Relaxed structures: Mo0.5W0.5S2 on BiBrTe

In the stack, the two sheets are strained by up to about 3% to share a cell.

The stack (Bi9Br9Mo8S32Te9W8), relaxed in r2SCAN+rVV10:
75
Lattice="12.7704 0 0 -6.3847 11.0592 0 0 0 24.2526" pbc="T T F"
Br 0 2.456 6.99
Br 4.256 2.457 6.989
Br 8.514 2.459 6.989
Br -2.13 6.143 6.989
Br 2.13 6.142 6.987
Br 6.387 6.144 6.989
Br -4.258 9.832 6.99
Br -0.001 9.833 6.987
Br 4.261 9.832 6.989
Bi 4.26 -0.001 8.827
Bi 8.512 -0.001 8.829
Bi 12.768 -0.001 8.826
Bi -2.13 3.688 8.829
Bi 2.129 3.69 8.827
Bi 6.386 3.687 8.83
Bi -4.256 7.37 8.829
Bi 0.001 7.373 8.828
Bi 4.256 7.372 8.828
Te 2.133 1.231 10.581
Te 6.39 1.23 10.594
Te 10.633 1.23 10.589
Te -0.001 4.923 10.593
Te 4.26 4.919 10.594
Te 8.512 4.914 10.598
Te -2.122 8.597 10.593
Te 2.126 8.6 10.598
Te 6.382 8.594 10.589
S 5.089 1.088 14.14
S 8.296 1.093 14.134
S 3.496 3.849 14.141
S 0.314 3.851 14.146
S 6.695 3.857 14.133
S 9.89 3.853 14.134
S -1.285 6.622 14.132
S 1.905 6.615 14.13
S 5.103 6.625 14.134
S 8.289 6.624 14.134
S -2.887 9.394 14.147
S 0.305 9.386 14.13
S 3.51 9.392 14.137
S 1.905 1.091 14.161
S 11.491 1.087 14.15
S 6.697 9.393 14.15
Mo 0.306 0.167 15.709
W 3.507 0.174 15.703
Mo 6.69 0.167 15.689
W 9.893 0.174 15.693
Mo -1.291 2.931 15.697
W 1.911 2.937 15.702
Mo 5.093 2.931 15.692
W 8.297 2.938 15.687
Mo -2.887 5.697 15.688
W 0.315 5.703 15.688
Mo 3.499 5.696 15.689
W 6.7 5.703 15.687
Mo -4.484 8.461 15.697
W -1.281 8.467 15.689
Mo 1.902 8.461 15.685
W 5.105 8.468 15.693
S 5.1 1.09 17.248
S 8.293 1.094 17.243
S 0.31 3.861 17.247
S 3.502 3.857 17.248
S 6.698 3.859 17.24
S 9.883 3.856 17.244
S -1.283 6.623 17.242
S 1.905 6.62 17.241
S 5.102 6.622 17.244
S 8.29 6.616 17.245
S -2.879 9.385 17.248
S 0.309 9.384 17.241
S 3.503 9.387 17.241
S 1.911 1.095 17.259
S 11.478 1.09 17.253
S 6.691 9.38 17.253
